Relaxed structures from a DFT study of Cu on Co's site at the prismatic ⟨a⟩ edge dislocation in Co (P63/mmc)

They can include metastable forms and reference structures, such as a clean host or a free molecule. Learned potentials proposed many of the starting structures, and made any amorphous part.

The defect in the dipole's cell (Co647Cu, net moment 1071.3 μB), relaxed in RPBE with the first 420 atoms held:
648
Lattice="34.2018 0 0 1.196 26.1624 0 0 0 8.156" pbc="T T T"
Co 23.13 1.136 0.001
Co 25.724 1.114 0.001
Co 20.522 1.218 0.001
Co 28.325 1.156 0.001
Co 30.947 1.248 0.001
Co 17.907 1.325 0.001
Co 15.282 1.448 0.001
Co 33.582 1.363 0.001
Co 12.645 1.569 0.001
Co 10.004 1.654 0.001
Co 21.863 3.33 0.001
Co 24.433 3.286 0.001
Co 27.003 3.29 0.001
Co 29.584 3.343 0.001
Co 19.279 3.416 0.001
Co 32.184 3.433 0.001
Co 0.604 3.548 0.001
Co 16.681 3.523 0.001
Co 14.055 3.643 0.001
Co 3.256 3.677 0.001
Co 5.948 3.788 0.001
Co 8.689 3.794 0.001
Co 11.393 3.764 0.001
Co 20.625 5.539 0.001
Co 23.17 5.476 0.001
Co 25.712 5.454 0
Co 28.258 5.478 0
Co 30.814 5.542 0
Co 18.069 5.632 0.001
Co 33.387 5.639 0
Co 15.489 5.74 0.001
Co 1.791 5.756 0
Co 4.462 5.893 0
Co 12.86 5.859 0.001
Co 7.307 5.96 0.001
Co 10.089 5.976 0.001
Co 24.451 7.643 0
Co 26.961 7.641 0
Co 21.945 7.691 0.001
Co 29.471 7.686 0
Co 19.448 7.778 0.001
Co 31.973 7.774 0
Co 16.964 7.889 0.001
Co 34.456 7.896 0.001
Co 14.511 8.026 0.001
Co 2.693 8.055 0.001
Co 12.108 8.194 0.001
Co 5.075 8.252 0.001
Co 7.418 8.374 0.002
Co 9.756 8.363 0.001
Co 25.699 9.824 0
Co 28.177 9.848 0
Co 20.755 9.941 0.001
Co 23.222 9.857 0
Co 30.647 9.928 0
Co 33.101 10.05 0.001
Co 18.301 10.056 0.001
Co 1.332 10.203 0.001
Co 15.864 10.191 0.001
Co 13.442 10.341 0.001
Co 24.464 12.03 0
Co 26.921 12.021 0
Co 22.016 12.106 0.001
Co 29.372 12.085 0
Co 19.579 12.227 0.001
Co 31.811 12.207 0.001
Co 17.148 12.363 0.001
Co 25.688 14.207 0
Co 28.122 14.243 0
Co 23.255 14.27 0
Co 20.83 14.395 0.001
Co 30.55 14.361 0
Co 18.404 14.535 0.001
Co 24.494 16.426 0
Co 26.886 16.402 0
Co 29.284 16.504 0
Co 22.092 16.554 0.001
Co 19.679 16.699 0.001
Co 17.246 16.829 0.001
Co 23.391 18.729 0.001
Co 25.705 18.685 0
Co 28.006 18.699 0
Co 30.348 18.81 0.001
Co 21.021 18.854 0.001
Co 18.587 18.973 0.001
Co 22.736 20.983 0.001
Co 25.505 20.987 0.001
Co 28.481 20.964 0.001
Co 31.164 21.04 0.001
Co 20.099 21.076 0.001
Co 17.513 21.182 0.001
Co 24.211 23.03 0.001
Co 26.966 22.966 0.001
Co 21.553 23.127 0.001
Co 29.68 23.074 0.001
Co 18.925 23.246 0.001
Co 32.335 23.191 0.001
Co 16.319 23.366 0.001
Co 25.616 25.117 0.001
Co 28.252 25.14 0.001
Co 22.968 25.197 0.001
Co 30.901 25.236 0.001
Co 20.338 25.301 0.001
Co 17.711 25.425 0.001
Co 33.546 25.354 0.001
Co 15.089 25.548 0.001
Co 21.805 0.52 2.04
Co 24.421 0.459 2.04
Co 27.035 0.479 2.04
Co 19.189 0.621 2.04
Co 29.657 0.562 2.04
Co 16.566 0.744 2.04
Co 32.291 0.679 2.04
Co 13.939 0.867 2.04
Co 11.309 0.97 2.04
Co 23.138 2.623 2.04
Co 25.718 2.604 2.04
Co 28.304 2.644 2.04
Co 20.552 2.698 2.04
Co 30.901 2.732 2.04
Co 17.96 2.802 2.04
Co 33.513 2.845 2.04
Co 15.352 2.922 2.04
Co 1.942 2.969 2.04
Co 12.724 3.042 2.04
Co 4.597 3.087 2.04
Co 10.064 3.137 2.04
Co 7.308 3.195 2.04
Co 21.884 4.802 2.04
Co 24.435 4.759 2.039
Co 26.988 4.764 2.04
Co 29.547 4.817 2.04
Co 19.329 4.884 2.04
Co 32.116 4.905 2.04
Co 0.498 5.011 2.04
Co 16.766 4.986 2.04
Co 3.113 5.12 2.04
Co 14.178 5.092 2.04
Co 5.794 5.2 2.04
Co 8.76 5.176 2.04
Co 11.54 5.184 2.04
Co 23.183 6.936 2.039
Co 25.704 6.915 2.039
Co 28.227 6.94 2.039
Co 20.671 6.998 2.04
Co 30.746 7.003 2.039
Co 18.172 7.089 2.04
Co 33.251 7.098 2.04
Co 1.523 7.213 2.04
Co 15.695 7.195 2.04
Co 3.937 7.349 2.04
Co 13.263 7.314 2.04
Co 10.896 7.438 2.04
Co 6.281 7.463 2.041
Co 8.582 7.479 2.041
Co 21.96 9.141 2.04
Co 24.448 9.093 2.039
Co 26.944 9.091 2.039
Co 29.437 9.137 2.039
Co 19.489 9.227 2.04
Co 31.914 9.225 2.04
Co 17.037 9.339 2.04
Co 34.367 9.346 2.04
Co 2.593 9.495 2.04
Co 14.605 9.47 2.04
Co 12.192 9.616 2.04
Co 23.212 11.297 2.04
Co 25.688 11.263 2.039
Co 28.169 11.288 2.039
Co 20.752 11.383 2.04
Co 30.635 11.369 2.039
Co 18.31 11.501 2.04
Co 33.081 11.494 2.04
Co 15.879 11.634 2.04
Co 26.918 13.445 2.039
Co 21.997 13.539 2.04
Co 24.45 13.456 2.039
Co 29.378 13.515 2.039
Co 31.818 13.644 2.04
Co 19.564 13.668 2.04
Co 17.136 13.806 2.04
Co 25.687 15.6 2.039
Co 28.112 15.644 2.039
Co 23.259 15.68 2.039
Co 20.842 15.829 2.04
Co 30.534 15.785 2.04
Co 18.42 15.979 2.04
Co 24.53 17.805 2.039
Co 26.868 17.79 2.039
Co 29.211 17.906 2.04
Co 22.177 17.977 2.04
Co 19.773 18.144 2.04
Co 24.181 20.189 2.04
Co 26.966 20.205 2.04
Co 21.416 20.31 2.04
Co 29.812 20.266 2.04
Co 18.789 20.428 2.04
Co 22.882 22.404 2.04
Co 25.585 22.369 2.04
Co 28.327 22.375 2.04
Co 20.222 22.526 2.04
Co 31.02 22.483 2.04
Co 17.597 22.646 2.04
Co 24.272 24.513 2.04
Co 26.94 24.482 2.04
Co 21.631 24.599 2.04
Co 29.596 24.552 2.04
Co 18.995 24.721 2.04
Co 32.25 24.669 2.04
Co 16.37 24.843 2.04
Co 23.13 1.136 4.079
Co 25.724 1.114 4.079
Co 20.522 1.218 4.079
Co 28.325 1.156 4.079
Co 30.947 1.248 4.079
Co 17.907 1.325 4.079
Co 15.282 1.448 4.079
Co 33.582 1.363 4.079
Co 12.645 1.569 4.079
Co 10.004 1.654 4.079
Co 21.863 3.33 4.079
Co 24.433 3.286 4.079
Co 27.003 3.29 4.079
Co 29.584 3.343 4.079
Co 19.279 3.416 4.079
Co 32.184 3.433 4.079
Co 0.604 3.548 4.078
Co 16.681 3.523 4.079
Co 14.055 3.643 4.079
Co 3.256 3.677 4.079
Co 5.948 3.788 4.079
Co 8.689 3.794 4.079
Co 11.393 3.764 4.079
Co 20.625 5.539 4.079
Co 23.17 5.476 4.079
Co 25.712 5.454 4.078
Co 28.258 5.478 4.078
Co 30.814 5.542 4.078
Co 18.069 5.632 4.079
Co 33.387 5.639 4.078
Co 15.489 5.74 4.079
Co 1.791 5.756 4.078
Co 4.462 5.893 4.078
Co 12.86 5.859 4.079
Co 7.307 5.96 4.079
Co 10.089 5.976 4.079
Co 24.451 7.643 4.078
Co 26.961 7.641 4.078
Co 21.945 7.691 4.079
Co 29.471 7.686 4.078
Co 19.448 7.778 4.079
Co 31.973 7.774 4.078
Co 16.964 7.889 4.079
Co 34.456 7.897 4.079
Co 14.511 8.026 4.079
Co 2.693 8.055 4.079
Co 12.108 8.194 4.079
Co 5.075 8.252 4.079
Co 7.418 8.374 4.08
Co 9.756 8.363 4.079
Co 25.699 9.824 4.078
Co 28.177 9.848 4.078
Co 20.755 9.941 4.079
Co 23.222 9.857 4.078
Co 30.647 9.928 4.078
Co 33.101 10.05 4.079
Co 18.301 10.056 4.079
Co 1.332 10.203 4.079
Co 15.864 10.191 4.079
Co 13.442 10.341 4.079
Co 24.464 12.03 4.078
Co 26.921 12.021 4.078
Co 22.016 12.106 4.079
Co 29.372 12.085 4.078
Co 19.579 12.227 4.079
Co 31.811 12.207 4.079
Co 17.148 12.363 4.079
Co 25.688 14.207 4.078
Co 28.122 14.243 4.078
Co 23.255 14.27 4.078
Co 20.83 14.395 4.079
Co 30.55 14.361 4.078
Co 18.404 14.535 4.079
Co 24.494 16.426 4.078
Co 26.886 16.402 4.078
Co 29.284 16.504 4.078
Co 22.092 16.554 4.079
Co 19.679 16.699 4.079
Co 17.246 16.829 4.079
Co 23.391 18.729 4.079
Co 25.705 18.685 4.078
Co 28.006 18.699 4.078
Co 30.348 18.81 4.079
Co 21.021 18.854 4.079
Co 18.587 18.973 4.079
Co 22.736 20.983 4.079
Co 25.505 20.987 4.079
Co 28.481 20.964 4.079
Co 31.164 21.04 4.079
Co 20.099 21.076 4.079
Co 17.513 21.182 4.079
Co 24.211 23.03 4.079
Co 26.966 22.966 4.079
Co 21.553 23.127 4.079
Co 29.68 23.074 4.079
Co 18.925 23.246 4.079
Co 32.335 23.191 4.079
Co 16.319 23.366 4.079
Co 25.616 25.117 4.079
Co 28.252 25.14 4.079
Co 22.968 25.197 4.079
Co 30.901 25.236 4.079
Co 20.338 25.301 4.079
Co 17.711 25.425 4.079
Co 33.546 25.354 4.079
Co 15.089 25.548 4.079
Co 21.805 0.52 6.118
Co 24.421 0.459 6.118
Co 27.035 0.479 6.118
Co 19.189 0.621 6.118
Co 29.657 0.562 6.118
Co 16.566 0.744 6.118
Co 32.291 0.679 6.118
Co 13.939 0.867 6.118
Co 11.309 0.97 6.118
Co 23.138 2.623 6.118
Co 25.718 2.604 6.118
Co 28.304 2.644 6.118
Co 20.552 2.698 6.118
Co 30.901 2.732 6.118
Co 17.96 2.802 6.118
Co 33.513 2.845 6.118
Co 15.352 2.922 6.118
Co 1.942 2.969 6.118
Co 12.724 3.042 6.118
Co 4.597 3.087 6.118
Co 10.064 3.137 6.118
Co 7.308 3.195 6.118
Co 21.884 4.802 6.118
Co 24.435 4.759 6.117
Co 26.988 4.764 6.118
Co 29.547 4.817 6.118
Co 19.329 4.884 6.118
Co 32.116 4.905 6.118
Co 0.498 5.011 6.118
Co 16.766 4.986 6.118
Co 3.113 5.12 6.118
Co 14.178 5.092 6.118
Co 5.794 5.2 6.118
Co 8.76 5.176 6.118
Co 11.54 5.184 6.118
Co 23.183 6.936 6.117
Co 25.704 6.915 6.117
Co 28.227 6.94 6.117
Co 20.671 6.998 6.118
Co 30.746 7.003 6.117
Co 18.172 7.089 6.118
Co 33.251 7.098 6.118
Co 1.523 7.213 6.118
Co 15.695 7.195 6.118
Co 3.937 7.349 6.118
Co 13.263 7.314 6.118
Co 10.896 7.438 6.118
Co 6.281 7.463 6.119
Co 8.582 7.479 6.119
Co 21.96 9.141 6.118
Co 24.448 9.093 6.117
Co 26.944 9.091 6.117
Co 29.437 9.137 6.117
Co 19.489 9.227 6.118
Co 31.914 9.225 6.118
Co 17.037 9.339 6.118
Co 34.367 9.346 6.118
Co 2.593 9.495 6.118
Co 14.605 9.47 6.118
Co 12.192 9.616 6.118
Co 23.212 11.297 6.118
Co 25.688 11.263 6.117
Co 28.169 11.288 6.117
Co 20.752 11.383 6.118
Co 30.635 11.369 6.117
Co 18.31 11.501 6.118
Co 33.081 11.494 6.118
Co 15.879 11.634 6.118
Co 26.918 13.445 6.117
Co 21.997 13.539 6.118
Co 24.45 13.456 6.117
Co 29.378 13.515 6.117
Co 31.818 13.644 6.118
Co 19.564 13.668 6.118
Co 17.136 13.806 6.118
Co 25.687 15.6 6.117
Co 28.112 15.644 6.117
Co 23.259 15.68 6.117
Co 20.842 15.829 6.118
Co 30.534 15.785 6.118
Co 18.42 15.979 6.118
Co 24.53 17.805 6.117
Co 26.868 17.79 6.117
Co 29.211 17.906 6.117
Co 22.177 17.977 6.118
Co 19.773 18.144 6.118
Co 24.181 20.189 6.118
Co 26.966 20.205 6.118
Co 21.416 20.31 6.118
Co 29.812 20.266 6.118
Co 18.789 20.428 6.118
Co 22.882 22.404 6.118
Co 25.585 22.369 6.118
Co 28.327 22.375 6.118
Co 20.222 22.526 6.118
Co 31.02 22.483 6.118
Co 17.597 22.646 6.118
Co 24.272 24.513 6.118
Co 26.94 24.482 6.118
Co 21.631 24.599 6.118
Co 29.596 24.552 6.118
Co 18.995 24.721 6.118
Co 32.25 24.669 6.118
Co 16.37 24.843 6.118
Co 2.026 1.491 0.001
Co 4.681 1.609 0.001
Co 7.336 1.68 0.001
Co 3.75 10.373 0.001
Co 6.172 10.516 0.002
Co 11.025 10.488 0.001
Co 8.597 10.564 0.002
Co 34.24 12.359 0.001
Co 2.465 12.514 0.001
Co 14.72 12.501 0.001
Co 4.905 12.644 0.001
Co 12.286 12.629 0.001
Co 7.365 12.716 0.002
Co 9.833 12.709 0.001
Co 32.974 14.515 0.001
Co 1.202 14.666 0.002
Co 15.973 14.668 0.001
Co 3.647 14.791 0.002
Co 13.531 14.785 0.001
Co 6.112 14.87 0.003
Co 8.595 14.898 0.003
Co 11.071 14.869 0.002
Co 31.691 16.664 0.001
Co 34.118 16.813 0.001
Co 2.368 16.935 0.001
Co 14.794 16.941 0.001
Co 4.842 17.023 -0.001
Co 12.322 17.025 0.001
Co 7.337 17.064 0.019
Co 9.836 17.071 0
Co 32.759 18.947 0.001
Co 1.029 19.063 0.001
Co 16.11 19.08 0.001
Co 3.53 19.159 0.004
Co 6.045 19.228 0.018
Co 11.102 19.231 0.004
Co 13.611 19.17 0.001
Co 8.585 19.253 0.017
Co 33.78 21.15 0.001
Co 2.16 21.258 0.002
Co 4.727 21.348 0.004
Co 14.952 21.285 0.001
Co 9.849 21.41 0.004
Co 12.399 21.367 0.002
Co 34.965 23.316 0.001
Co 3.376 23.431 0.001
Co 5.975 23.518 0.002
Co 11.142 23.544 0.001
Co 13.728 23.471 0.001
Co 8.561 23.561 0.002
Co 1.985 25.482 0.002
Co 4.62 25.6 0.001
Co 12.473 25.648 0.001
Co 7.243 25.684 0.001
Co 9.857 25.706 0.001
Co 0.73 0.806 2.04
Co 3.376 0.924 2.04
Co 6.025 1.021 2.04
Co 8.662 1.047 2.04
Co 5.001 9.655 2.04
Co 9.791 9.741 2.04
Co 7.399 9.76 2.041
Co 1.31 11.644 2.04
Co 3.734 11.798 2.04
Co 13.454 11.774 2.04
Co 6.161 11.917 2.041
Co 11.028 11.897 2.04
Co 8.596 11.957 2.041
Co 34.245 13.8 2.04
Co 14.705 13.942 2.04
Co 2.472 13.953 2.041
Co 4.91 14.075 2.041
Co 7.362 14.139 2.041
Co 9.819 14.135 2.041
Co 12.268 14.062 2.04
Co 32.951 15.956 2.04
Co 1.182 16.109 2.041
Co 15.982 16.112 2.04
Co 3.636 16.234 2.041
Co 13.528 16.227 2.04
Co 6.106 16.313 2.041
Co 8.582 16.339 2.041
Co 11.06 16.31 2.041
Co 31.59 18.103 2.04
Co 17.319 18.279 2.04
Co 34.028 18.263 2.041
Co 2.307 18.387 2.041
Co 14.834 18.39 2.04
Co 4.81 18.478 2.041
Co 7.32 18.524 2.04
Co 9.831 18.525 2.041
Co 12.338 18.476 2.041
Co 32.486 20.404 2.04
Co 16.211 20.536 2.04
Co 35.092 20.522 2.041
Co 3.461 20.621 2.041
Co 13.656 20.628 2.04
Co 6.02 20.685 2.041
Co 8.57 20.709 2.041
Co 11.113 20.691 2.041
Co 33.673 22.613 2.04
Co 2.093 22.729 2.041
Co 4.693 22.82 2.04
Co 12.417 22.838 2.04
Co 15 22.752 2.04
Co 7.276 22.871 2.041
Co 9.847 22.88 2.041
Co 34.896 24.798 2.04
Co 3.33 24.914 2.04
Co 5.953 25.006 2.041
Co 8.555 25.05 2.04
Co 11.148 25.03 2.04
Co 13.756 24.951 2.04
Co 2.026 1.491 4.079
Co 4.681 1.609 4.079
Co 7.336 1.68 4.079
Co 3.75 10.373 4.079
Co 6.172 10.516 4.08
Co 11.025 10.488 4.079
Co 8.597 10.564 4.08
Co 34.24 12.359 4.079
Co 2.465 12.514 4.079
Co 14.72 12.501 4.079
Co 4.905 12.644 4.08
Co 12.286 12.629 4.079
Co 7.365 12.716 4.079
Co 9.833 12.709 4.08
Co 32.974 14.515 4.079
Co 1.202 14.666 4.079
Co 15.973 14.668 4.079
Co 3.647 14.791 4.079
Co 13.531 14.785 4.079
Co 6.112 14.87 4.078
Co 8.595 14.898 4.078
Co 11.071 14.869 4.079
Co 31.691 16.664 4.079
Co 34.118 16.813 4.079
Co 2.368 16.935 4.08
Co 14.794 16.941 4.079
Co 4.842 17.024 4.082
Co 12.322 17.026 4.08
Co 7.337 17.065 4.063
Co 9.836 17.071 4.082
Co 32.759 18.947 4.079
Co 1.029 19.063 4.08
Co 16.11 19.08 4.079
Co 3.53 19.159 4.078
Co 6.045 19.227 4.066
Co 11.102 19.231 4.078
Co 13.611 19.17 4.08
Co 8.586 19.253 4.065
Co 33.78 21.15 4.08
Co 2.16 21.258 4.079
Co 4.728 21.348 4.078
Co 14.952 21.285 4.079
Co 7.291 21.401 4.084
Co 9.849 21.41 4.078
Co 12.399 21.367 4.079
Co 34.965 23.316 4.08
Co 3.376 23.431 4.08
Co 5.975 23.518 4.079
Co 11.142 23.544 4.08
Co 13.728 23.471 4.08
Co 8.561 23.56 4.079
Co 1.985 25.482 4.079
Co 4.62 25.6 4.079
Co 12.473 25.648 4.079
Co 7.243 25.684 4.079
Co 9.857 25.706 4.079
Co 0.73 0.806 6.118
Co 3.376 0.925 6.118
Co 6.025 1.022 6.118
Co 8.662 1.048 6.118
Co 5.001 9.654 6.118
Co 9.791 9.74 6.118
Co 7.399 9.76 6.119
Co 1.309 11.643 6.118
Co 3.733 11.797 6.118
Co 13.454 11.773 6.118
Co 6.161 11.918 6.119
Co 11.029 11.896 6.118
Co 8.596 11.957 6.119
Co 34.245 13.8 6.118
Co 14.705 13.942 6.118
Co 2.472 13.953 6.118
Co 4.909 14.074 6.119
Co 7.362 14.135 6.119
Co 9.82 14.134 6.119
Co 12.268 14.063 6.118
Co 32.951 15.956 6.118
Co 1.182 16.11 6.118
Co 15.982 16.112 6.118
Co 3.634 16.231 6.119
Co 13.528 16.228 6.118
Co 6.105 16.297 6.119
Co 8.583 16.325 6.119
Co 11.062 16.307 6.119
Co 31.59 18.103 6.118
Co 17.319 18.279 6.118
Co 34.026 18.263 6.118
Co 2.307 18.386 6.119
Co 14.836 18.39 6.118
Co 4.794 18.484 6.118
Cu 7.32 18.524 6.119
Co 9.846 18.529 6.118
Co 12.338 18.475 6.119
Co 32.485 20.404 6.118
Co 16.211 20.536 6.118
Co 35.092 20.522 6.119
Co 3.458 20.622 6.119
Co 13.656 20.628 6.118
Co 6.006 20.693 6.117
Co 8.583 20.719 6.119
Co 11.117 20.693 6.119
Co 33.673 22.612 6.118
Co 2.093 22.729 6.118
Co 4.694 22.821 6.119
Co 12.417 22.838 6.118
Co 15 22.752 6.118
Co 7.276 22.876 6.119
Co 9.847 22.881 6.119
Co 34.895 24.798 6.118
Co 3.328 24.915 6.118
Co 5.953 25.006 6.118
Co 8.555 25.05 6.118
Co 11.149 25.032 6.118
Co 13.757 24.951 6.118
Co 7.291 21.402 8.154

The defect in the perfect supercell (Co255Cu, net moment 422 μB), relaxed in RPBE with the first 38 atoms held:
256
Lattice="20.1267 0 0 10.0633 17.4302 0 0 0 8.156" pbc="T T T"
Co 10.063 1.453 0
Co 10.063 5.81 0
Co 8.805 7.989 0
Co 11.321 7.989 0
Co 15.095 10.168 0
Co 25.159 10.168 0
Co 18.869 12.346 0
Co 21.385 12.346 0
Co 20.127 14.525 0
Co 10.063 2.905 2.039
Co 10.063 7.263 2.039
Co 6.29 9.441 2.039
Co 13.837 9.441 2.039
Co 17.611 11.62 2.039
Co 20.127 11.62 2.039
Co 22.643 11.62 2.039
Co 18.869 13.799 2.039
Co 21.385 13.799 2.039
Co 20.127 15.978 2.039
Co 10.063 1.453 4.078
Co 10.063 5.81 4.078
Co 8.805 7.989 4.078
Co 11.321 7.989 4.078
Co 15.095 10.168 4.078
Co 25.159 10.168 4.078
Co 18.869 12.346 4.078
Co 21.385 12.346 4.078
Co 20.127 14.525 4.078
Co 10.063 2.905 6.117
Co 10.063 7.263 6.117
Co 6.29 9.441 6.117
Co 13.837 9.441 6.117
Co 17.611 11.62 6.117
Co 20.127 11.62 6.117
Co 22.643 11.62 6.117
Co 18.869 13.799 6.117
Co 21.385 13.799 6.117
Co 20.127 15.978 6.117
Co 2.532 1.445 0.001
Co 17.598 1.447 -0.001
Co 5.036 1.454 0
Co 7.551 1.454 0
Co 12.579 1.454 0
Co 15.095 1.454 0
Cu 20.128 1.454 -0.001
Co 3.778 3.634 0
Co 6.291 3.632 0
Co 8.807 3.632 0
Co 11.322 3.633 0
Co 13.839 3.633 0
Co 16.352 3.634 0
Co 21.387 3.649 0.001
Co 5.033 5.811 0
Co 7.548 5.811 0
Co 12.58 5.811 0
Co 15.096 5.811 0
Co 17.611 5.813 0
Co 20.128 5.819 0
Co 22.646 5.813 0
Co 6.291 7.99 0
Co 13.837 7.99 0
Co 16.353 7.992 0
Co 18.87 7.991 0
Co 21.387 7.991 0
Co 23.903 7.991 0
Co 7.55 10.168 0
Co 10.065 10.168 0
Co 12.58 10.168 0
Co 17.612 10.169 0
Co 20.128 10.169 0
Co 22.645 10.17 0
Co 8.808 12.348 0
Co 11.323 12.347 0
Co 13.839 12.345 0
Co 16.355 12.346 0
Co 23.902 12.347 0
Co 26.418 12.345 0
Co 10.065 14.523 0
Co 12.582 14.524 0
Co 15.098 14.525 0
Co 17.613 14.526 0
Co 22.644 14.526 0
Co 25.16 14.526 0
Co 27.676 14.524 0
Co 11.339 16.696 -0.001
Co 13.845 16.701 0
Co 16.356 16.705 0
Co 18.872 16.704 0
Co 21.386 16.705 0
Co 23.902 16.706 0
Co 26.412 16.702 0
Co 28.92 16.696 0.001
Co 3.776 0.724 2.04
Co 6.289 0.725 2.039
Co 8.804 0.725 2.039
Co 11.319 0.726 2.039
Co 13.834 0.726 2.039
Co 16.346 0.724 2.041
Co 2.516 2.905 2.036
Co 5.03 2.904 2.039
Co 7.546 2.904 2.039
Co 12.577 2.905 2.039
Co 15.093 2.905 2.039
Co 17.606 2.906 2.037
Co 3.772 5.083 2.039
Co 6.287 5.082 2.039
Co 8.803 5.083 2.039
Co 11.319 5.084 2.039
Co 13.835 5.083 2.039
Co 16.35 5.083 2.039
Co 18.865 5.088 2.041
Co 21.384 5.087 2.04
Co 5.03 7.262 2.039
Co 7.546 7.261 2.039
Co 12.577 7.262 2.039
Co 15.093 7.262 2.039
Co 17.608 7.263 2.039
Co 20.125 7.264 2.039
Co 22.641 7.263 2.039
Co 8.804 9.44 2.039
Co 11.32 9.44 2.039
Co 16.351 9.441 2.039
Co 18.867 9.442 2.039
Co 21.383 9.442 2.039
Co 23.899 9.441 2.039
Co 7.546 11.619 2.039
Co 10.062 11.618 2.039
Co 12.578 11.619 2.039
Co 15.094 11.619 2.039
Co 25.157 11.618 2.039
Co 8.804 13.797 2.039
Co 11.32 13.797 2.039
Co 13.836 13.797 2.039
Co 16.353 13.797 2.039
Co 23.899 13.798 2.039
Co 26.414 13.797 2.039
Co 10.061 15.974 2.037
Co 12.581 15.973 2.041
Co 15.096 15.975 2.039
Co 17.611 15.976 2.039
Co 22.641 15.977 2.039
Co 25.155 15.976 2.039
Co 27.669 15.973 2.041
Co 1.263 0.721 2.052
Co 18.86 0.721 2.051
Co 20.125 2.913 2.052
Co 2.518 1.452 4.078
Co 5.035 1.453 4.078
Co 7.549 1.454 4.078
Co 12.58 1.454 4.078
Co 15.095 1.454 4.078
Co 17.613 1.452 4.078
Co 20.129 1.454 4.079
Co 3.775 3.632 4.078
Co 6.291 3.632 4.078
Co 8.807 3.632 4.078
Co 11.323 3.632 4.078
Co 13.839 3.633 4.078
Co 16.356 3.632 4.078
Co 18.872 3.634 4.078
Co 21.385 3.634 4.078
Co 5.033 5.811 4.078
Co 7.548 5.811 4.078
Co 12.58 5.811 4.078
Co 15.096 5.811 4.078
Co 17.612 5.813 4.078
Co 20.128 5.815 4.078
Co 22.645 5.813 4.078
Co 6.291 7.99 4.078
Co 13.838 7.99 4.078
Co 16.354 7.99 4.078
Co 18.87 7.991 4.078
Co 21.387 7.992 4.078
Co 23.902 7.99 4.078
Co 7.55 10.169 4.078
Co 10.065 10.168 4.078
Co 12.58 10.168 4.078
Co 17.612 10.169 4.078
Co 20.128 10.169 4.078
Co 22.645 10.169 4.078
Co 8.808 12.348 4.078
Co 11.323 12.347 4.078
Co 13.839 12.347 4.078
Co 16.355 12.347 4.078
Co 23.902 12.348 4.078
Co 26.418 12.347 4.078
Co 10.066 14.527 4.078
Co 12.582 14.525 4.078
Co 15.098 14.525 4.078
Co 17.613 14.526 4.078
Co 22.644 14.526 4.078
Co 25.16 14.526 4.078
Co 27.676 14.525 4.078
Co 11.325 16.705 4.078
Co 13.843 16.703 4.078
Co 16.357 16.704 4.078
Co 18.871 16.704 4.078
Co 21.387 16.705 4.078
Co 23.901 16.705 4.078
Co 26.415 16.704 4.078
Co 28.933 16.706 4.078
Co 1.265 0.72 6.101
Co 3.777 0.724 6.115
Co 6.289 0.725 6.117
Co 8.804 0.725 6.117
Co 11.319 0.726 6.117
Co 13.834 0.726 6.117
Co 16.347 0.724 6.115
Co 18.859 0.721 6.103
Co 2.517 2.905 6.118
Co 5.03 2.904 6.117
Co 7.546 2.904 6.117
Co 12.577 2.905 6.117
Co 15.093 2.905 6.117
Co 17.607 2.906 6.119
Co 20.124 2.913 6.101
Co 3.772 5.083 6.117
Co 6.287 5.082 6.117
Co 8.803 5.083 6.117
Co 11.319 5.084 6.117
Co 13.835 5.083 6.117
Co 16.35 5.083 6.117
Co 18.865 5.088 6.115
Co 21.384 5.088 6.114
Co 5.03 7.262 6.117
Co 7.546 7.261 6.117
Co 12.577 7.262 6.117
Co 15.093 7.262 6.117
Co 17.608 7.263 6.117
Co 20.125 7.264 6.117
Co 22.641 7.263 6.117
Co 8.804 9.44 6.117
Co 11.32 9.44 6.117
Co 16.351 9.441 6.117
Co 18.867 9.442 6.117
Co 21.383 9.442 6.117
Co 23.899 9.441 6.117
Co 7.546 11.619 6.117
Co 10.062 11.618 6.117
Co 12.578 11.618 6.117
Co 15.094 11.619 6.117
Co 25.157 11.618 6.117
Co 8.804 13.797 6.117
Co 11.32 13.797 6.117
Co 13.836 13.796 6.117
Co 16.353 13.797 6.117
Co 23.899 13.798 6.117
Co 26.414 13.797 6.117
Co 10.062 15.973 6.119
Co 12.581 15.973 6.115
Co 15.096 15.975 6.117
Co 17.611 15.976 6.117
Co 22.641 15.977 6.117
Co 25.155 15.976 6.117
Co 27.669 15.973 6.115
Co 18.871 3.65 8.155
